Relaxed structures: F-43m CdSe(110) on R-3m RbLuO2(10-14)

3 cells of CdSe(110) on 3 of RbLuO2(10-14), with [1-1-2] along [20-2-1]; the film is strained by +0.6% and −4.6% in the plane and +2.0% along its normal. The learned potential PET-MAD placed the film on the substrate, for up to three pairs of terminations. DFT then relaxed up to 6 Å on each side of the interface, with the rest of the substrate held and the rest of the film rigid, and the same atoms of each slab alone.

The interface (33 Cd, 24 Lu, 48 O, 24 Rb and 33 Se atoms), relaxed in r2SCAN+rVV10:
162
Lattice="0 7.5262 0 -10.0993 0 0 0 0 57.6" pbc="T T F"
Rb -8.411 4.439 7.14
Rb -5.045 4.439 7.14
Rb -1.678 4.439 7.14
O -6.734 6.816 7.473
O -3.368 6.816 7.473
O -0.002 6.816 7.473
Lu -8.418 0.636 7.764
Lu -5.051 0.636 7.764
Lu -1.685 0.636 7.764
O -6.732 2.181 7.862
O -3.366 2.181 7.862
O 0.001 2.181 7.862
O -8.416 0.789 9.89
O -5.05 0.789 9.89
O -1.683 0.789 9.89
Lu -6.734 2.297 10.085
Lu -3.367 2.297 10.085
Lu -0.001 2.297 10.085
Rb -10.097 5.937 10.075
Rb -6.731 5.937 10.075
Rb -3.365 5.937 10.075
O -8.416 3.724 10.365
O -5.049 3.724 10.365
O -1.683 3.724 10.365
O -6.733 2.307 12.363
O -3.366 2.307 12.363
O 0 2.307 12.363
Lu -8.416 3.76 12.621
Lu -5.05 3.76 12.621
Lu -1.683 3.76 12.621
Rb -8.416 7.523 12.621
Rb -5.05 7.523 12.621
Rb -1.683 7.523 12.621
O -6.733 5.214 12.879
O -3.366 5.214 12.879
O 0 5.214 12.879
O -8.416 3.813 14.859
O -5.05 3.813 14.859
O -1.683 3.813 14.859
Rb -6.733 1.503 15.118
Rb -3.366 1.503 15.118
Rb 0 1.503 15.118
Lu -6.733 5.266 15.118
Lu -3.366 5.266 15.118
Lu 0 5.266 15.118
O -8.416 6.719 15.376
O -5.05 6.719 15.376
O -1.683 6.719 15.376
O -6.733 5.318 17.356
O -3.366 5.318 17.356
O 0 5.318 17.356
Rb -8.416 3.009 17.614
Rb -5.05 3.009 17.614
Rb -1.683 3.009 17.614
Lu -8.416 6.772 17.614
Lu -5.05 6.772 17.614
Lu -1.683 6.772 17.614
O -6.733 0.699 17.872
O -3.366 0.699 17.872
O 0 0.699 17.872
O -8.416 6.824 19.852
O -5.05 6.824 19.852
O -1.683 6.824 19.852
Lu -6.733 0.751 20.11
Lu -3.366 0.751 20.11
Lu 0 0.751 20.11
Rb -6.733 4.515 20.11
Rb -3.366 4.515 20.11
Rb 0 4.515 20.11
O -8.416 2.205 20.369
O -5.05 2.205 20.369
O -1.683 2.205 20.369
O -6.737 0.803 22.342
O -3.363 0.811 22.335
O -0.005 0.816 22.343
Lu -8.42 2.212 22.6
Lu -5.048 2.218 22.614
Lu -1.691 2.224 22.59
Rb -8.408 6.067 22.624
Rb -1.698 6.089 22.568
O -10.096 3.695 22.824
O -3.385 3.729 22.847
Rb -5.042 6.143 22.805
O -6.725 3.704 22.892
O -8.446 2.306 24.834
O -5.013 2.332 24.779
O -1.703 2.358 24.816
Lu -0.016 3.868 24.925
Lu -6.792 3.693 25.003
Lu -3.303 3.797 24.957
O -1.705 5.224 25.068
Rb -0.074 0.09 25.242
O -8.385 5.117 25.168
Rb -6.834 7.496 25.601
Rb -3.406 0.232 25.807
O -5.083 5.039 25.764
Cd -4.922 4.597 27.873
Se -5.773 2.039 28.089
Se -2.251 4.2 28.067
Se -9.019 7.002 28.259
Cd -8.204 1.836 28.895
Cd -1.345 6.43 28.888
Se -5.61 5.75 30.228
Cd -5.091 0.837 30.319
Cd -1.811 3.21 30.414
Se -2.447 0.659 30.451
Cd -8.199 5.817 30.452
Se -9.25 3.397 30.616
Se -5.734 2.029 32.598
Se -2.426 4.504 32.634
Cd -5.051 4.594 32.56
Se -9.107 7.036 32.623
Cd -8.351 2.023 32.679
Cd -1.64 7.016 32.674
Cd -5.016 0.787 34.827
Se -2.398 0.772 34.826
Se -9.131 3.281 34.826
Cd -1.65 3.296 34.827
Cd -8.383 5.805 34.827
Se -5.765 5.79 34.826
Cd -8.383 2.042 37.031
Se -5.765 2.026 37.03
Se -2.398 4.535 37.03
Cd -5.016 4.55 37.031
Se -9.131 7.044 37.03
Cd -1.65 7.059 37.031
Cd -5.016 0.787 39.234
Se -2.398 0.772 39.234
Se -9.131 3.281 39.234
Cd -1.65 3.296 39.234
Cd -8.383 5.805 39.234
Se -5.765 5.79 39.234
Cd -8.383 2.042 41.438
Se -5.765 2.026 41.437
Se -2.398 4.535 41.437
Cd -5.016 4.55 41.438
Se -9.131 7.044 41.437
Cd -1.65 7.059 41.438
Cd -5.016 0.787 43.642
Se -2.398 0.772 43.641
Se -9.131 3.281 43.641
Cd -1.65 3.296 43.642
Cd -8.383 5.805 43.642
Se -5.765 5.79 43.641
Cd -8.362 1.997 45.786
Cd -4.996 4.505 45.786
Cd -1.629 7.014 45.786
Se -5.741 1.981 45.884
Se -2.375 4.489 45.884
Se -9.108 6.998 45.884
Se -2.384 0.775 47.967
Se -9.117 3.284 47.967
Se -5.751 5.792 47.967
Cd -4.998 0.799 48.175
Cd -1.632 3.308 48.175
Cd -8.364 5.817 48.175
Cd -8.145 1.63 49.683
Cd -4.779 4.139 49.683
Cd -1.412 6.648 49.683
Se -5.699 1.874 50.45
Se -2.333 4.382 50.45
Se -9.066 6.891 50.45

The strained slab of F-43m CdSe(110) alone (33 Cd and 33 Se atoms), relaxed in r2SCAN+rVV10:
66
Lattice="0 7.5262 0 -10.0993 0 0 0 0 35.84" pbc="T T F"
Se -5.743 1.925 6.706
Se -2.377 4.434 6.707
Se -9.11 6.943 6.706
Cd -8.188 1.681 7.476
Cd -4.822 4.189 7.475
Cd -1.456 6.698 7.476
Cd -5.041 0.858 8.982
Cd -1.675 3.365 8.983
Cd -8.408 5.875 8.982
Se -2.428 0.833 9.188
Se -9.162 3.342 9.188
Se -5.795 5.851 9.188
Se -5.788 2.043 11.269
Se -2.422 4.552 11.27
Se -9.155 7.061 11.269
Cd -8.409 2.056 11.367
Cd -5.043 4.565 11.367
Cd -1.676 7.073 11.368
Se -2.439 0.839 13.511
Cd -5.057 0.854 13.511
Se -9.172 3.348 13.511
Cd -1.69 3.363 13.511
Cd -8.423 5.871 13.511
Se -5.805 5.856 13.511
Cd -8.423 2.108 15.715
Se -5.805 2.093 15.714
Cd -5.057 4.617 15.715
Se -2.439 4.602 15.714
Se -9.172 7.111 15.714
Cd -1.69 7.126 15.715
Se -2.439 0.839 17.918
Cd -5.057 0.854 17.919
Se -9.172 3.348 17.918
Cd -1.69 3.363 17.919
Cd -8.423 5.871 17.919
Se -5.805 5.856 17.918
Cd -8.423 2.108 20.122
Se -5.805 2.093 20.122
Cd -5.057 4.617 20.122
Se -2.439 4.602 20.122
Se -9.172 7.111 20.122
Cd -1.69 7.126 20.122
Se -2.439 0.839 22.325
Cd -5.057 0.854 22.326
Se -9.172 3.348 22.325
Cd -1.69 3.363 22.326
Cd -8.423 5.871 22.326
Se -5.805 5.856 22.325
Cd -8.403 2.063 24.47
Cd -5.036 4.572 24.47
Cd -1.67 7.081 24.47
Se -5.782 2.047 24.568
Se -2.415 4.556 24.568
Se -9.148 7.065 24.568
Se -2.425 0.842 26.651
Se -9.158 3.35 26.651
Se -5.791 5.859 26.651
Cd -5.039 0.866 26.859
Cd -1.672 3.375 26.859
Cd -8.405 5.884 26.859
Cd -8.186 1.697 28.368
Cd -4.819 4.206 28.368
Cd -1.453 6.715 28.368
Se -5.74 1.94 29.134
Se -2.373 4.449 29.134
Se -9.106 6.958 29.134
